Relaxed point defects in GaAl2O5 (Pnnm)

Each is one defect in a periodic cell, named by the atoms that it adds and removes. Nearby atoms may have rearranged, and its site needn't be the most stable one. Unless it was free, the lattice is the bulk crystal's, which may come from another functional.

Fe in place of one Al atom (Al15FeGa8O40, charge +2, atomic moments summing to 2.9 μB), loosely relaxed in r2SCAN:
64
Lattice="7.8383 0 5.8747 -7.8383 0 5.8747 0 -8.3445 5.8747" pbc="T T T"
Fe 0 -0.001 1.476
O 0.908 -0.791 2.877
Al -2.308 -1.688 2.96
O 2.506 -2.852 4.433
O -1.353 -1.31 4.352
Al 0.001 -0.001 4.477
Ga 1.566 -5.987 5.842
O -0.795 -7.398 5.935
Al -1.629 -5.789 5.879
O 3.02 -4.978 5.873
O -0.039 -4.903 5.863
O 0.042 -3.452 5.88
O -2.988 -3.389 5.864
Al 1.619 -2.511 5.882
Ga -1.556 -2.32 5.874
O 0.799 -0.973 5.866
O -2.526 -5.491 7.313
Al -3.917 -4.172 7.338
Al 3.921 -4.172 7.349
O -5.305 -2.852 7.311
O 2.546 -2.851 7.301
Al 0.001 0 7.343
O 1.356 -7.011 7.376
O -1.37 -1.324 7.375
O 6.481 -1.333 7.377
O -3.969 -7.636 8.834
O -0.906 -7.554 8.75
O 3.862 -7.607 8.762
Al 2.309 -6.659 8.832
Ga -2.436 -6.478 8.806
Ga 5.471 -6.491 8.794
O -4.682 -5.169 8.816
O 3.11 -5.128 8.808
O -3.155 -3.177 8.817
O 4.73 -3.219 8.81
Ga -5.402 -1.868 8.806
Ga 2.369 -1.855 8.795
Al -2.284 -1.66 8.808
O 0.926 -0.794 8.818
O -3.868 -0.711 8.829
O 3.977 -0.74 8.76
O 1.355 -7.035 10.227
Al 0.001 -0.001 10.226
O -6.484 -7.026 10.255
O -2.506 -5.495 10.309
O 5.284 -5.543 10.322
Al -3.919 -4.174 10.273
Al 3.92 -4.174 10.278
O 2.549 -2.81 10.32
O -1.353 -1.32 10.254
O -0.797 -7.371 11.74
Ga 1.558 -6.026 11.749
O 2.99 -4.958 11.741
O -0.04 -4.893 11.738
O -3.017 -3.368 11.746
Ga -1.564 -2.358 11.718
Al -1.618 -5.834 11.756
O 0.041 -3.442 11.758
Al 1.631 -2.555 11.755
O 0.796 -0.949 11.81
O -2.538 -5.49 13.178
O 1.371 -7.02 13.251
O -0.925 -7.552 14.693
Al 2.286 -6.686 14.684

Fe in place of one Al atom (Al15FeGa8O40, atomic moments summing to 4.7 μB), loosely relaxed in r2SCAN:
64
Lattice="7.8383 0 5.8747 -7.8383 0 5.8747 0 -8.3445 5.8747" pbc="T T T"
O 0.929 -0.75 2.877
Al -2.255 -1.703 3.02
O 2.639 -2.728 4.4
O -1.22 -1.476 4.407
Al 0.024 -0.025 4.368
O -0.182 -4.955 5.355
Al -1.652 -5.884 5.811
Ga 1.36 -5.902 5.811
O 0.927 -1.001 5.847
O 2.748 -4.683 5.881
O -2.945 -3.432 5.86
Fe 1.625 -2.656 5.901
Ga -1.441 -2.431 5.962
O 0.104 -3.327 6.626
Al -0.04 -8.337 7.317
O 1.255 -6.892 7.347
O -2.526 -5.527 7.289
Al -3.894 -4.161 7.336
O -5.205 -2.755 7.29
O 2.831 -2.613 7.326
Al 3.962 -4.12 7.373
O 6.401 -1.342 7.399
O -1.458 -1.219 7.353
O 3.843 -7.635 8.474
O -3.964 -7.68 8.573
Al 2.269 -6.631 8.733
O -0.964 -7.605 8.842
Ga -2.401 -6.537 8.783
Ga 5.426 -6.534 8.789
O -4.74 -5.111 8.795
O 3.072 -5.082 8.754
O -3.072 -3.227 8.811
Ga -5.439 -1.749 8.768
Al -2.298 -1.659 8.807
O 0.907 -0.793 8.799
O 4.807 -3.268 8.87
Ga 2.408 -1.765 8.858
O -3.866 -0.655 9.005
O 4.014 -0.677 9.172
O 1.444 -7.043 10.219
Al -3.91 -4.164 10.248
O -1.342 -1.388 10.228
O -6.373 -7.073 10.272
O 5.09 -5.683 10.344
O -2.677 -5.636 10.342
Al 3.909 -4.191 10.275
O 2.542 -2.837 10.311
Al 0.007 -0.021 10.298
O -0.07 -4.914 11.585
O 6.977 -7.457 11.731
O -0.742 -7.401 11.718
Ga 1.541 -6.03 11.727
Al -1.64 -5.875 11.721
O -2.935 -3.476 11.715
O 2.934 -4.898 11.771
Al 1.637 -2.533 11.759
Ga -1.538 -2.338 11.76
O 0.778 -1.004 11.77
O 0.057 -3.484 11.894
O -2.574 -5.54 13.151
Al -0.026 -8.315 13.257
O 1.353 -6.987 13.26
O -0.916 -7.522 14.719
Al 2.31 -6.675 14.685

Fe in place of one Al atom (Al15FeGa8O40, charge -3, atomic moments summing to 2 μB), loosely relaxed in r2SCAN:
64
Lattice="7.8383 0 5.8747 -7.8383 0 5.8747 0 -8.3445 5.8747" pbc="T T T"
O 1.122 -0.56 2.87
Al -1.901 -2.005 3.033
O -3.088 -0.82 3.429
Al 0.031 -0.047 4.339
O 2.715 -2.59 4.425
O -0.741 -1.899 4.396
O -0.517 -4.775 5.774
O -6.897 -0.783 5.81
Al -1.833 -5.96 5.944
Ga 1.155 -5.613 5.885
O 2.719 -4.549 5.931
O -2.9 -3.519 5.902
O 1.206 -0.824 5.948
Ga -1.133 -2.886 5.972
Fe 1.954 -2.423 6.098
O 0.699 -3.102 6.951
O -5.308 -2.754 7.183
Al 0.001 -8.334 7.279
O 1.237 -6.777 7.311
Al -3.96 -4.236 7.311
O -1.238 -1.535 7.303
O -2.811 -5.795 7.384
Al 4.023 -4.216 7.35
O 3.131 -2.313 7.378
O 6.778 -1.677 7.376
Al 0.014 -0.056 7.359
O -3.827 -0.688 8.453
Ga -5.406 -1.785 8.694
Al -2.223 -1.685 8.736
O -0.984 -7.712 8.774
Ga -2.793 -7.155 8.812
Al 2.166 -6.614 8.776
Ga 5.339 -6.585 8.805
O 3.027 -5.059 8.769
O -4.974 -4.891 8.809
O 5.014 -3.513 8.771
O -3.073 -3.246 8.758
Ga 2.901 -1.108 8.94
O 1.007 -0.681 8.867
O 3.747 -7.674 8.979
O 1.22 -6.857 10.226
O -6.751 -6.674 10.244
Al -3.914 -4.19 10.2
O 2.84 -2.551 10.211
O -2.862 -5.864 10.255
Al 3.915 -4.132 10.252
O -1.453 -1.345 10.26
O 5.064 -5.708 10.353
O 0.257 -3.27 11.03
Al 1.718 -2.373 11.534
O -0.922 -7.676 11.65
Al -1.788 -6.105 11.631
Ga -1.34 -2.571 11.648
Ga 1.263 -5.788 11.721
O 2.829 -4.849 11.683
O -2.871 -3.591 11.671
O 6.871 -7.495 11.773
O -0.407 -5.029 11.952
O -2.82 -5.828 13.051
O 1.021 -6.789 13.246
O 3.245 -7.585 14.387
O -1.098 -7.71 14.636
Al 2.004 -6.426 14.648
Al -0.042 -8.311 16.154

V in place of one Al atom (Al15Ga8O40V, charge +2), loosely relaxed in r2SCAN:
64
Lattice="7.8383 0 5.8747 -7.8383 0 5.8747 0 -8.3445 5.8747" pbc="T T T"
O 0.922 -0.761 2.915
Al -2.258 -1.657 2.957
O 2.553 -2.739 4.407
O -1.247 -1.393 4.366
O -0.063 -4.896 5.692
O -0.783 -7.364 5.855
Ga 1.54 -6.021 5.867
Al -1.652 -5.855 5.865
O 2.815 -4.715 5.894
O -3.035 -3.348 5.86
V 1.703 -2.615 5.895
Ga -1.612 -2.301 5.881
O 0.959 -1.1 5.896
O 0.049 -3.498 6.053
Al -0.009 -8.329 7.313
O -2.509 -5.446 7.316
Al -3.923 -4.15 7.348
O -5.266 -2.809 7.297
O 2.668 -2.658 7.325
O 1.35 -6.965 7.387
Al 4.013 -4.179 7.368
O -1.309 -1.34 7.378
O 6.43 -1.304 7.367
O -3.966 -7.632 8.579
O 3.883 -7.6 8.678
Ga -5.426 -1.723 8.707
O -0.944 -7.542 8.797
Al 2.303 -6.652 8.801
Ga -2.397 -6.494 8.786
Ga 5.466 -6.487 8.825
O -4.721 -5.104 8.821
O 3.128 -5.11 8.766
O -3.118 -3.184 8.836
O 4.716 -3.18 8.831
Al -2.243 -1.666 8.825
O 0.945 -0.752 8.801
Ga 2.421 -1.732 8.938
O -3.824 -0.693 8.886
O 4.013 -0.663 9.056
Al -0.014 -8.289 10.192
O -1.299 -1.392 10.245
O 1.421 -7.053 10.254
O -6.386 -7.039 10.256
O 5.24 -5.52 10.329
Al -3.857 -4.198 10.258
Al 3.896 -4.174 10.28
O 2.47 -2.887 10.311
Al 0.02 -0.01 10.311
O -2.641 -5.625 10.366
O -0.056 -4.901 11.5
O -0.749 -7.458 11.733
Ga 1.552 -6.003 11.736
Al -1.593 -5.905 11.727
O -2.997 -3.402 11.733
O 2.991 -4.95 11.765
Al 1.584 -2.538 11.769
Ga -1.535 -2.347 11.763
O 0.812 -0.972 11.77
O 0.027 -3.519 11.984
O -2.497 -5.516 13.162
Al -0.029 -8.274 13.302
O 1.321 -6.961 13.26
O -0.942 -7.561 14.732
Al 2.304 -6.652 14.669

V in place of one Al atom (Al15Ga8O40V), loosely relaxed in r2SCAN:
64
Lattice="7.8383 0 5.8747 -7.8383 0 5.8747 0 -8.3445 5.8747" pbc="T T T"
O 1.023 -0.623 2.845
Al -2.141 -1.721 3.078
O -3.745 -0.672 3.422
O 2.488 -2.757 4.39
O -1.002 -1.65 4.424
Al 0.035 -0.014 4.364
O -0.461 -4.764 5.457
Al -1.737 -5.922 5.801
Ga 1.189 -5.632 5.823
O 2.815 -4.695 5.922
O -2.947 -3.445 5.859
Ga -1.19 -2.86 5.881
O 1.117 -0.796 5.867
V 1.875 -2.349 6.032
O 0.638 -3.164 6.763
Al -0.054 -8.307 7.291
O 1.105 -6.743 7.324
O -2.575 -5.563 7.306
Al -3.91 -4.165 7.332
O -5.254 -2.79 7.279
O 3.058 -2.338 7.315
O -1.246 -1.485 7.268
Al -0.034 -0.001 7.349
Al 4.031 -4.165 7.362
O 6.467 -1.403 7.41
O 3.79 -7.632 8.427
O -4.014 -7.68 8.707
Al 2.198 -6.611 8.676
O 3.078 -5.076 8.706
Ga -5.42 -1.748 8.729
Al -2.205 -1.689 8.712
Ga -2.441 -6.561 8.8
Ga 5.382 -6.575 8.771
O -4.75 -5.131 8.818
O -3.128 -3.2 8.821
O -3.821 -0.688 8.85
O 1.028 -0.66 8.824
O -1.059 -7.722 8.866
O 4.81 -3.257 8.89
Ga 2.495 -1.685 8.963
O 1.368 -6.952 10.184
O -1.276 -1.464 10.182
O -6.566 -6.881 10.302
O 5.005 -5.758 10.327
O -2.651 -5.623 10.345
Al -3.925 -4.2 10.26
Al 3.907 -4.209 10.285
O 2.484 -2.885 10.298
O -0.07 -4.89 11.481
O -0.79 -7.455 11.707
O 6.88 -7.498 11.722
Ga 1.531 -6.008 11.726
Al -1.609 -5.895 11.708
O -2.952 -3.45 11.7
Ga -1.536 -2.344 11.742
O 2.936 -4.911 11.771
Al 1.594 -2.529 11.755
O 0.813 -0.955 11.755
O 0.036 -3.509 11.965
O -2.483 -5.514 13.164
O 1.262 -6.903 13.281
O -1.039 -7.689 14.662
Al 2.214 -6.663 14.735
Al -0.015 -8.336 16.184

V in place of one Al atom (Al15Ga8O40V, charge -1, atomic moments summing to 0.9 μB), loosely relaxed in r2SCAN:
64
Lattice="7.8383 0 5.8747 -7.8383 0 5.8747 0 -8.3445 5.8747" pbc="T T T"
O 1.04 -0.605 2.85
Al -2.03 -1.877 3.127
O -3.366 -0.858 3.827
O -0.839 -1.754 4.429
Al 0.02 -0.007 4.35
O 2.559 -2.664 4.461
O -0.488 -4.779 5.581
Al -1.785 -5.944 5.859
Ga 1.196 -5.604 5.851
O 2.839 -4.697 5.933
O -2.918 -3.475 5.87
Ga -1.142 -2.887 5.932
O 1.159 -0.712 5.941
V 1.951 -2.241 6.105
O 0.717 -3.124 6.756
Al -0.059 -8.311 7.297
O 1.126 -6.756 7.317
O -2.688 -5.642 7.335
Al -3.923 -4.159 7.338
O -5.232 -2.732 7.254
O -1.236 -1.493 7.28
Al 4.055 -4.194 7.358
O 3.149 -2.248 7.368
O 6.514 -1.466 7.44
O 3.788 -7.638 8.43
Al 2.201 -6.624 8.679
O 3.076 -5.085 8.703
Ga -5.418 -1.751 8.741
Al -2.2 -1.677 8.726
O -1.061 -7.704 8.841
Ga -2.679 -6.82 8.77
Ga 5.373 -6.565 8.783
O -4.871 -4.995 8.822
O -3.114 -3.2 8.821
O 1.037 -0.633 8.837
O 4.942 -3.409 8.852
O -3.818 -0.684 8.872
Ga 2.759 -1.294 9.011
O 1.373 -6.955 10.189
O 2.58 -2.743 10.208
O -1.285 -1.466 10.203
O -6.613 -6.816 10.294
O -2.767 -5.741 10.285
Al -3.93 -4.216 10.251
Al 3.905 -4.167 10.254
O 4.983 -5.776 10.353
O -0.125 -4.887 11.361
Al -1.673 -5.932 11.628
O -0.823 -7.483 11.673
O 6.865 -7.515 11.735
Ga 1.475 -5.961 11.704
O 2.85 -4.808 11.725
O -2.894 -3.521 11.684
Al 1.663 -2.524 11.672
O 0.82 -0.961 11.748
Ga -1.5 -2.374 11.751
O 0.073 -3.521 11.881
O -2.5 -5.586 13.125
Al -0.034 -8.326 13.241
O 1.101 -6.753 13.291
O 3.505 -7.684 14.344
O -1.081 -7.72 14.672
Al 2.138 -6.555 14.7
Al -0.007 -8.34 16.182

V in place of one Al atom (Al15Ga8O40V, charge +1, atomic moments summing to 0.9 μB), loosely relaxed in r2SCAN:
64
Lattice="7.8383 0 5.8747 -7.8383 0 5.8747 0 -8.3445 5.8747" pbc="T T T"
O 0.959 -0.715 2.908
Al -2.235 -1.68 2.997
O 2.454 -2.794 4.426
O -1.2 -1.429 4.392
O -0.107 -5.082 5.299
Ga 1.482 -5.955 5.82
Al -1.633 -5.901 5.82
O 2.897 -4.809 5.9
O -2.988 -3.366 5.856
Ga -1.507 -2.368 5.923
O 1.012 -0.902 5.883
V 1.631 -2.489 5.951
O 0.152 -3.302 6.289
Al -0.02 -8.336 7.313
O -2.468 -5.449 7.297
Al -3.899 -4.146 7.346
O -5.227 -2.776 7.307
O 2.706 -2.62 7.314
O 1.264 -6.9 7.361
Al 3.996 -4.182 7.353
O 6.452 -1.351 7.4
O -1.393 -1.263 7.372
O -3.956 -7.652 8.551
O 3.851 -7.623 8.559
O -0.968 -7.588 8.816
Al 2.273 -6.634 8.751
Ga -2.389 -6.498 8.771
Ga 5.438 -6.506 8.818
O -4.704 -5.121 8.809
O 3.106 -5.094 8.753
O 4.732 -3.204 8.842
Ga -5.429 -1.749 8.759
Al -2.272 -1.657 8.83
O 0.928 -0.777 8.779
O -3.139 -3.181 8.858
Ga 2.428 -1.731 8.929
O -3.848 -0.671 9.005
O 4.029 -0.666 9.091
Al 0.008 -8.289 10.215
O 1.414 -6.999 10.228
O -1.284 -1.431 10.229
O -6.34 -7.113 10.271
O -2.621 -5.613 10.343
Al -3.886 -4.211 10.282
Al 3.898 -4.182 10.283
O 2.493 -2.869 10.314
Al 0.022 -0.035 10.313
O 5.128 -5.618 10.351
O -0.054 -4.893 11.511
O 6.976 -7.474 11.728
O -0.755 -7.421 11.73
Ga 1.549 -5.999 11.739
Al -1.601 -5.88 11.725
O -2.985 -3.399 11.73
O 2.962 -4.907 11.783
Al 1.613 -2.543 11.781
Ga -1.521 -2.348 11.77
O 0.813 -0.993 11.78
O 0.048 -3.512 11.987
O -2.486 -5.506 13.174
Al -0.042 -8.258 13.293
O 1.312 -6.933 13.278
O -0.937 -7.545 14.748
Al 2.313 -6.666 14.68

V in place of one Al atom (Al15Ga8O40V, charge -2), loosely relaxed in r2SCAN:
64
Lattice="7.8383 0 5.8747 -7.8383 0 5.8747 0 -8.3445 5.8747" pbc="T T T"
O 1.071 -0.605 2.862
Al -2.02 -1.915 3.168
O -3.197 -0.744 3.674
Al 0.001 -0.02 4.341
O -0.773 -1.824 4.442
O 2.584 -2.634 4.512
O -0.535 -4.811 5.683
Al -1.843 -5.988 5.945
Ga 1.174 -5.602 5.874
O 2.839 -4.735 5.944
O -2.926 -3.525 5.902
Ga -1.143 -2.92 5.958
O 1.148 -0.668 5.999
V 1.959 -2.19 6.14
O 0.743 -3.13 6.754
O -5.229 -2.727 7.245
Al -0.063 -8.326 7.314
O 1.145 -6.781 7.312
O -1.253 -1.527 7.29
O -2.785 -5.756 7.405
Al -3.934 -4.206 7.368
Al 4.052 -4.226 7.365
O 3.171 -2.214 7.372
O 6.569 -1.531 7.473
O 3.772 -7.653 8.462
Al 2.188 -6.654 8.697
O 3.063 -5.104 8.716
Al -2.208 -1.682 8.747
O -1.017 -7.678 8.825
Ga -2.839 -7.137 8.837
Ga 5.349 -6.567 8.812
O -4.973 -4.917 8.845
O -3.118 -3.222 8.839
Ga -5.421 -1.791 8.756
O 0.993 -0.642 8.849
O 4.955 -3.452 8.854
O -3.827 -0.706 8.873
Ga 2.86 -1.087 9.004
O 1.369 -6.97 10.214
O 2.655 -2.641 10.187
O -1.309 -1.496 10.236
O -6.705 -6.773 10.285
O -2.861 -5.85 10.274
Al -3.941 -4.265 10.259
Al 3.895 -4.15 10.261
Al -0.027 -0.017 10.317
O 4.967 -5.793 10.392
O -0.173 -4.891 11.267
Al -1.726 -5.969 11.593
Al 1.694 -2.522 11.635
O -0.876 -7.524 11.651
Ga 1.414 -5.947 11.709
O 2.787 -4.777 11.71
O -2.876 -3.583 11.69
O 0.826 -0.965 11.747
O 6.834 -7.551 11.758
O 0.081 -3.542 11.83
Ga -1.496 -2.41 11.781
O -2.514 -5.632 13.125
Al -0.072 -8.33 13.259
O 0.876 -6.619 13.309
O 3.226 -7.588 14.215
O -1.165 -7.791 14.689
Al 1.996 -6.451 14.664

Mn in place of one Ga atom (Al16Ga7MnO40, charge +4, atomic moments summing to 3.6 μB), loosely relaxed in r2SCAN:
64
Lattice="7.8383 0 5.8747 -7.8383 0 5.8747 0 -8.3445 5.8747" pbc="T T T"
Al -0.009 -0.057 1.459
Al -2.271 -1.673 2.935
O 0.988 -0.725 2.9
O 2.545 -2.883 4.436
O -1.355 -1.296 4.357
O -0.615 -7.24 5.873
Mn 1.299 -6.049 5.872
Al -1.679 -5.829 5.875
O 2.709 -5.107 5.874
O -0.055 -4.841 5.868
O -2.954 -3.413 5.872
O 0.071 -3.411 5.883
Al 1.661 -2.466 5.873
Ga -1.563 -2.267 5.872
O 0.822 -0.942 5.873
O 1.441 -6.987 7.308
O -2.579 -5.545 7.314
Al -3.899 -4.168 7.348
O 2.554 -2.882 7.305
O -5.256 -2.83 7.286
O 6.45 -1.337 7.349
Al 3.935 -4.163 7.424
O -1.35 -1.298 7.387
O 3.898 -7.666 8.655
O 3.973 -0.722 8.666
O -0.865 -7.534 8.776
Al 2.344 -6.683 8.821
Ga -2.339 -6.52 8.821
Ga 5.502 -6.51 8.799
O -4.725 -5.126 8.795
O 3.131 -5.136 8.816
O -3.098 -3.212 8.8
O 4.727 -3.199 8.828
Ga -5.463 -1.865 8.814
Ga 2.368 -1.876 8.81
Al -2.263 -1.681 8.81
O 0.997 -0.713 8.844
O -3.854 -0.724 8.938
O -3.951 -7.668 8.957
O 1.393 -6.996 10.229
Al -3.916 -4.166 10.194
Al 0.031 -8.327 10.279
O -6.398 -6.986 10.309
O -2.644 -5.559 10.33
O 5.255 -5.542 10.313
Al 3.928 -4.168 10.275
O 2.538 -2.861 10.327
O -1.367 -1.363 10.267
Al -0.005 -0.063 10.288
O -0.079 -4.861 11.579
O -0.764 -7.35 11.742
Ga 1.527 -6.007 11.739
Al -1.667 -5.857 11.738
O -3.09 -3.467 11.742
O 3.002 -4.955 11.754
Al 1.616 -2.485 11.752
Ga -1.646 -2.372 11.753
O 0.807 -0.943 11.753
O 0.009 -3.46 11.877
Al 0.03 -8.322 13.214
O -2.583 -5.518 13.175
O 1.37 -6.97 13.262
O -0.872 -7.543 14.726
Al 2.334 -6.679 14.665

Mn in place of one Ga atom (Al16Ga7MnO40, charge +2, atomic moments summing to 1.9 μB), loosely relaxed in r2SCAN:
64
Lattice="7.8383 0 5.8747 -7.8383 0 5.8747 0 -8.3445 5.8747" pbc="T T T"
Al -0.021 -0.069 1.467
Al -2.277 -1.67 2.941
O 1.003 -0.709 2.9
O -1.314 -1.337 4.345
O 2.532 -2.886 4.433
O -0.033 -4.843 5.848
O -0.611 -7.234 5.871
Mn 1.312 -6.064 5.868
Al -1.671 -5.809 5.871
O 2.717 -5.119 5.87
O -2.959 -3.399 5.871
O 0.083 -3.412 5.899
Al 1.668 -2.455 5.874
Ga -1.567 -2.274 5.873
O 0.842 -0.932 5.874
O 1.45 -6.988 7.315
O -2.525 -5.509 7.325
Al -3.921 -4.172 7.326
O 2.543 -2.879 7.31
O -5.305 -2.848 7.291
O 6.432 -1.34 7.343
Al 3.938 -4.162 7.438
O -1.321 -1.332 7.398
O -3.95 -7.64 8.837
O 3.888 -7.641 8.769
O -0.883 -7.549 8.775
Al 2.345 -6.687 8.848
Ga -2.352 -6.518 8.821
Ga 5.486 -6.519 8.798
O -4.713 -5.139 8.796
O 3.124 -5.138 8.82
O -3.114 -3.199 8.79
O 4.727 -3.199 8.832
Ga -5.449 -1.863 8.802
Ga 2.391 -1.863 8.819
Al -2.279 -1.671 8.803
O -3.854 -0.744 8.841
O 1.004 -0.708 8.843
O 3.985 -0.745 8.791
O 1.362 -6.966 10.235
Al -3.905 -4.165 10.183
Al 0.028 -8.315 10.286
O -6.386 -6.994 10.3
O -2.609 -5.541 10.33
O 5.304 -5.516 10.295
Al 3.916 -4.174 10.293
O 2.527 -2.852 10.327
O -1.402 -1.343 10.272
Al -0.02 -0.069 10.276
O -0.803 -7.382 11.745
Ga 1.541 -5.974 11.745
Al -1.649 -5.86 11.746
O 3.032 -4.984 11.747
O -0.083 -4.892 11.736
O -3.107 -3.456 11.746
Al 1.591 -2.506 11.748
Ga -1.641 -2.389 11.746
O 0.795 -0.943 11.746
O -0.006 -3.436 11.753
Al 0.026 -8.313 13.207
O -2.603 -5.536 13.165
O 1.359 -6.965 13.256
Al 2.345 -6.688 14.64
O -0.881 -7.547 14.719

Mn in place of one Ga atom (Al16Ga7MnO40, atomic moments summing to 1.9 μB), loosely relaxed in r2SCAN:
64
Lattice="7.8383 0 5.8747 -7.8383 0 5.8747 0 -8.3445 5.8747" pbc="T T T"
Al -2.335 -1.637 2.922
O 0.954 -0.739 2.929
O -1.406 -1.316 4.346
Al -0.005 -0.004 4.424
O 2.342 -3.004 4.514
O 0.591 -5.104 4.976
Mn 1.515 -6.251 5.715
Al -1.182 -5.283 5.838
O -0.453 -7.101 5.875
O -3.177 -3.168 5.883
Al 1.245 -2.765 5.921
Ga -1.646 -2.205 5.938
O 0.689 -1.061 5.898
O -0.396 -3.552 6.232
O -2.338 -5.31 7.246
Al 0.015 -8.317 7.349
Al -3.904 -4.126 7.321
O 2.362 -3.062 7.276
O 6.404 -1.272 7.348
O 1.489 -6.939 7.371
Al 3.875 -4.232 7.384
O -5.369 -2.845 7.359
O -1.556 -1.143 7.429
O -3.875 -7.632 8.446
Ga -2.294 -6.408 8.69
Ga 2.334 -1.947 8.732
O -0.867 -7.502 8.786
O -4.663 -5.174 8.752
O 4.609 -3.138 8.778
O 0.876 -0.867 8.781
O 3.934 -0.723 8.754
O 3.926 -7.609 8.913
Al 2.362 -6.687 8.878
Ga 5.555 -6.409 8.935
O 3.201 -5.168 8.888
O -3.213 -3.158 8.874
Ga -5.511 -1.913 8.921
Al -2.367 -1.632 8.875
O -3.921 -0.72 9.094
O -6.051 -7.355 10.256
O 1.387 -7.016 10.271
O -2.571 -5.549 10.29
Al -3.987 -4.226 10.262
Al 3.925 -4.119 10.322
O 2.433 -2.87 10.304
O -1.404 -1.319 10.295
Al 0.028 -0.067 10.278
O 5.496 -5.261 10.351
O -0.788 -7.369 11.745
Al -1.66 -5.865 11.743
O -4.836 -5.292 11.721
O -0.082 -4.892 11.688
Ga 1.543 -5.992 11.762
O 3.034 -4.989 11.765
O -3.106 -3.442 11.759
O -0.019 -3.436 11.846
Al 1.585 -2.501 11.778
Ga -1.649 -2.361 11.775
O 0.767 -0.956 11.779
Al -0.033 -8.339 13.224
O -2.533 -5.525 13.216
O 1.352 -7.011 13.26
Al 2.421 -6.733 14.586
O -0.811 -7.46 14.787

Mn in place of one Ga atom (Al16Ga7MnO40, charge -2, atomic moments summing to 3.8 μB), loosely relaxed in r2SCAN:
64
Lattice="7.8383 0 5.8747 -7.8383 0 5.8747 0 -8.3445 5.8747" pbc="T T T"
O 0.894 -0.835 2.969
O -1.467 -1.249 4.345
Al -0.014 -0.007 4.42
O 2.388 -2.953 4.538
O 0.532 -5.12 4.803
Mn 1.498 -6.246 5.7
Al -1.078 -5.224 5.764
O -3.202 -3.138 5.85
O -0.408 -7.098 5.894
Al 1.257 -2.757 5.914
Ga -1.664 -2.178 5.917
O 0.683 -1.05 5.892
O -0.384 -3.484 6.195
O -2.222 -5.187 7.222
Al -3.867 -4.119 7.326
O 2.366 -3.034 7.287
O -5.343 -2.825 7.35
Al 0.063 -8.294 7.381
O 1.589 -7.087 7.403
Al 3.865 -4.244 7.361
O 6.329 -1.209 7.407
O -1.586 -1.121 7.416
Al -0.022 -0.002 7.363
O -3.703 -7.405 8.032
Ga -2.247 -6.377 8.61
O -0.777 -7.419 8.802
O -4.675 -5.119 8.76
O 4.657 -3.203 8.761
Ga 2.317 -1.935 8.769
Al 5.332 -1.567 8.839
O 0.783 -0.954 8.781
Al 2.38 -6.71 8.883
Ga 5.579 -6.389 8.935
O 3.202 -5.185 8.883
O -3.194 -3.135 8.876
Ga -5.505 -1.918 8.922
Al -2.344 -1.614 8.891
O 3.959 -7.593 9.033
O 3.756 -0.8 9.111
O -3.91 -0.717 9.068
O -6.055 -7.353 10.175
O 1.427 -7.046 10.295
O -2.548 -5.552 10.258
Al -3.998 -4.238 10.278
Al 3.926 -4.134 10.307
O 2.361 -2.975 10.297
O -1.418 -1.282 10.331
Al 0.084 -0.028 10.269
O 5.489 -5.27 10.363
Al -1.653 -5.856 11.721
O -4.83 -5.219 11.731
O -0.065 -4.896 11.715
O -0.762 -7.35 11.754
Ga 1.577 -6.035 11.8
O 3.062 -5.013 11.787
O -3.063 -3.439 11.761
Al 1.582 -2.52 11.78
Ga -1.646 -2.304 11.834
O 0.745 -0.987 11.792
O -0.022 -3.436 11.915
O -2.531 -5.553 13.198
O 1.4 -7.065 13.285
Al 2.591 -6.794 14.556
O -0.821 -7.471 14.775

Mn in place of one Ga atom (Al16Ga7MnO40, charge -1, atomic moments summing to 2.9 μB), loosely relaxed in r2SCAN:
64
Lattice="7.8383 0 5.8747 -7.8383 0 5.8747 0 -8.3445 5.8747" pbc="T T T"
Al -2.351 -1.624 2.92
O 0.876 -0.841 2.973
O -1.464 -1.29 4.366
Al -0.022 -0.024 4.429
O 2.375 -2.981 4.521
O 0.515 -5.138 4.763
Mn 1.457 -6.231 5.735
Al -1.11 -5.254 5.764
O -0.431 -7.093 5.909
O -3.181 -3.163 5.873
Al 1.243 -2.792 5.901
Ga -1.641 -2.209 5.949
O 0.665 -1.078 5.898
O -0.389 -3.543 6.24
O -2.308 -5.3 7.211
Al -3.88 -4.127 7.318
O 2.36 -3.038 7.271
Al 0.064 -8.305 7.377
O 1.549 -7.071 7.429
Al 3.846 -4.247 7.35
O -5.347 -2.835 7.359
O 6.403 -1.256 7.358
O -1.581 -1.133 7.43
Al -0.039 -0.006 7.358
O -3.898 -7.597 8.48
Ga -2.289 -6.393 8.662
O -4.645 -5.163 8.743
Ga 2.333 -1.933 8.726
O 3.921 -0.706 8.713
O -0.863 -7.491 8.802
O 4.6 -3.13 8.762
O 0.847 -0.902 8.772
Al 2.382 -6.698 8.886
Ga 5.581 -6.395 8.936
O 3.188 -5.161 8.887
O -3.191 -3.159 8.875
Ga -5.518 -1.915 8.924
Al -2.363 -1.624 8.891
O 3.955 -7.596 8.997
O -3.921 -0.717 9.111
O -6.095 -7.372 10.239
O 1.407 -7.056 10.281
O -2.563 -5.548 10.28
O 5.478 -5.252 10.344
Al -3.995 -4.232 10.284
Al 3.924 -4.115 10.309
O 2.437 -2.861 10.298
O -1.397 -1.299 10.305
Al 0.071 -0.041 10.283
Al -1.661 -5.864 11.736
O -4.853 -5.219 11.739
O -0.074 -4.905 11.687
O -0.781 -7.366 11.751
Ga 1.553 -6.018 11.764
O 3.022 -4.979 11.761
O -3.073 -3.435 11.759
O -0.003 -3.446 11.845
Al 1.598 -2.507 11.779
Ga -1.626 -2.343 11.785
O 0.757 -0.982 11.79
O -2.531 -5.53 13.212
O 1.361 -7.027 13.263
Al 2.374 -6.693 14.631
O -0.816 -7.474 14.781
